Relaxed surfaces of In5Se8 (P-42m)

Miller indices refer to the conventional cell with roughly a = 5.7 Å, c = 12.2 Å. A slab's termination, or an adsorbate's site, needn't be the most stable one. Unless it was free, the lattice is the bulk crystal's, which may come from another functional.

A (001) slab (In5Se8, net moment 0.9 μB), relaxed in r2SCAN:
13
Lattice="5.7193 0 0 0 5.7193 0 0 0 23.662" pbc="T T F"
Se 1.44 1.44 7.17
Se 4.279 4.279 7.17
In 2.86 0 8.728
In 0 2.86 8.728
Se 4.158 1.561 10.443
Se 1.561 4.158 10.443
In 0 0 11.831
Se 1.561 1.561 13.219
Se 4.158 4.158 13.219
In 2.86 0 14.934
In 0 2.86 14.934
Se 4.279 1.44 16.492
Se 1.44 4.279 16.492
